Relaxed crystal structures

CuTiS2 (R3m), relaxed in r2SCAN:
{"group": "R3m", "cell": {"a": 3.455, "c": 19.008}, "sites": [["Ti", "3a", 0, 0, 0], ["Cu", "3a", 0, 0, 0.1437], ["S", "3a", 0, 0, 0.2589], ["S", "3a", 0, 0, 0.7465]]}

CuTiS2 (R3m), no spin, relaxed in r2SCAN:
{"group": "R3m", "cell": {"a": 3.453, "c": 19.008}, "sites": [["Ti", "3a", 0, 0, 0], ["Cu", "3a", 0, 0, 0.1437], ["S", "3a", 0, 0, 0.2589], ["S", "3a", 0, 0, 0.7464]]}

Cu3Ti4Te8 (P-3m1), relaxed in r2SCAN:
{"group": "P-3m1", "cell": {"a": 7.923, "c": 6.421}, "sites": [["Ti", "1a", 0, 0, 0], ["Ti", "3e", 0.5, 0, 0], ["Cu", "3f", 0.5, 0, 0.5], ["Te", "6i", 0.1651, 0.8349, 0.2556], ["Te", "2d", "1/3", "2/3", 0.7391]]}

Ti2Cu2P3 (R-3m), relaxed in r2SCAN:
{"group": "R-3m", "cell": {"a": 3.636, "c": 26.813}, "sites": [["Ti", "6c", 0, 0, 0.385], ["Cu", "6c", 0, 0, 0.1377], ["P", "3a", 0, 0, 0], ["P", "6c", 0, 0, 0.2271]]}

Ti2Cu2P3 (P63/mmc), relaxed in r2SCAN:
{"group": "P6_3/mmc", "cell": {"a": 3.647, "c": 17.915}, "sites": [["Ti", "4e", 0, 0, 0.168], ["Cu", "4f", "1/3", "2/3", 0.0443], ["P", "2c", "1/3", "2/3", 0.25], ["P", "4f", "1/3", "2/3", 0.5896]]}

Ti7WCu8P12 (Pm), relaxed in r2SCAN:
{"group": "Pm", "cell": {"a": 6.333, "b": 3.625, "c": 17.914, "beta": 90.12}, "sites": [["W", "1a", -0.0409, 0, 0.1732], ["Ti", "1a", 0.0025, 0, 0.3312], ["Ti", "1a", 0.0005, 0, 0.6685], ["Ti", "1a", 0.0021, 0, 0.832], ["Ti", "1b", 0.5305, 0.5, 0.1675], ["Ti", "1b", 0.4903, 0.5, 0.332], ["Ti", "1b", 0.5003, 0.5, 0.6685], ["Ti", "1b", 0.5003, 0.5, 0.8334], ["Cu", "1a", 0.3241, 0, 0.0451], ["Cu", "1a", 0.3329, 0, 0.4561], ["Cu", "1a", 0.6651, 0, 0.5439], ["Cu", "1a", 0.668, 0, 0.9538], ["Cu", "1b", 0.8442, 0.5, 0.0443], ["Cu", "1b", 0.8301, 0.5, 0.4557], ["Cu", "1b", 0.1645, 0.5, 0.5442], ["Cu", "1b", 0.167, 0.5, 0.96], ["P", "1a", 0.3247, 0, 0.2454], ["P", "1a", 0.6675, 0, 0.7507], ["P", "1a", 0.6629, 0, 0.0841], ["P", "1a", 0.6632, 0, 0.4089], ["P", "1a", 0.3333, 0, 0.5896], ["P", "1a", 0.3318, 0, 0.9123], ["P", "1b", 0.827, 0.5, 0.2536], ["P", "1b", 0.169, 0.5, 0.7505], ["P", "1b", 0.1679, 0.5, 0.1017], ["P", "1b", 0.1628, 0.5, 0.411], ["P", "1b", 0.8326, 0.5, 0.5898], ["P", "1b", 0.8378, 0.5, 0.9103]]}

Ti16Cu11P16S8 (P-3m1), relaxed in r2SCAN:
{"group": "P-3m1", "cell": {"a": 7.162, "c": 17.68}, "sites": [["Ti", "2c", 0, 0, 0.1742], ["Ti", "6i", 0.4992, 0.5008, 0.1737], ["Ti", "2c", 0, 0, 0.3415], ["Ti", "6i", 0.5028, 0.4972, 0.3388], ["Cu", "6i", 0.1665, 0.8335, 0.0437], ["Cu", "2d", "1/3", "2/3", 0.956], ["Cu", "3f", 0.5, 0, 0.5], ["P", "6i", 0.8334, 0.1666, 0.0931], ["P", "2d", "1/3", "2/3", 0.0925], ["P", "6i", 0.1663, 0.8337, 0.2573], ["P", "2d", "1/3", "2/3", 0.7447], ["S", "6i", 0.8325, 0.1675, 0.4188], ["S", "2d", "1/3", "2/3", 0.4183]]}

Ti16Cu11P16Te8 (P-3m1), relaxed in r2SCAN:
{"group": "P-3m1", "cell": {"a": 7.35, "c": 18.763}, "sites": [["Ti", "2c", 0, 0, 0.1596], ["Ti", "6i", 0.4994, 0.5006, 0.1597], ["Ti", "2c", 0, 0, 0.3127], ["Ti", "6i", 0.5032, 0.4968, 0.3118], ["Cu", "6i", 0.1666, 0.8334, 0.042], ["Cu", "2d", "1/3", "2/3", 0.9578], ["Cu", "3f", 0.5, 0, 0.5], ["P", "6i", 0.8334, 0.1666, 0.0855], ["P", "2d", "1/3", "2/3", 0.0852], ["P", "6i", 0.1664, 0.8336, 0.2389], ["P", "2d", "1/3", "2/3", 0.7627], ["Te", "6i", 0.835, 0.165, 0.4092], ["Te", "2d", "1/3", "2/3", 0.4065]]}

Ti20PtCu16P24Te8 (P-3m1), relaxed in r2SCAN:
{"group": "P-3m1", "cell": {"a": 7.348, "c": 24.694}, "sites": [["Ti", "1a", 0, 0, 0], ["Ti", "3e", 0.5, 0, 0], ["Ti", "2c", 0, 0, 0.2438], ["Ti", "6i", 0.5015, 0.4985, 0.2435], ["Ti", "2c", 0, 0, 0.3591], ["Ti", "6i", 0.4943, 0.5057, 0.3607], ["Cu", "6i", 0.8334, 0.1666, 0.09], ["Cu", "2d", "1/3", "2/3", 0.09], ["Cu", "6i", 0.1669, 0.8331, 0.1544], ["Cu", "2d", "1/3", "2/3", 0.8457], ["Pt", "1b", 0, 0, 0.5], ["P", "6i", 0.1667, 0.8333, 0.0579], ["P", "2d", "1/3", "2/3", 0.9422], ["P", "6i", 0.8334, 0.1666, 0.1871], ["P", "2d", "1/3", "2/3", 0.1875], ["P", "6i", 0.1673, 0.8327, 0.303], ["P", "2d", "1/3", "2/3", 0.695], ["Te", "6i", 0.8308, 0.1692, 0.4315], ["Te", "2d", "1/3", "2/3", 0.4345]]}
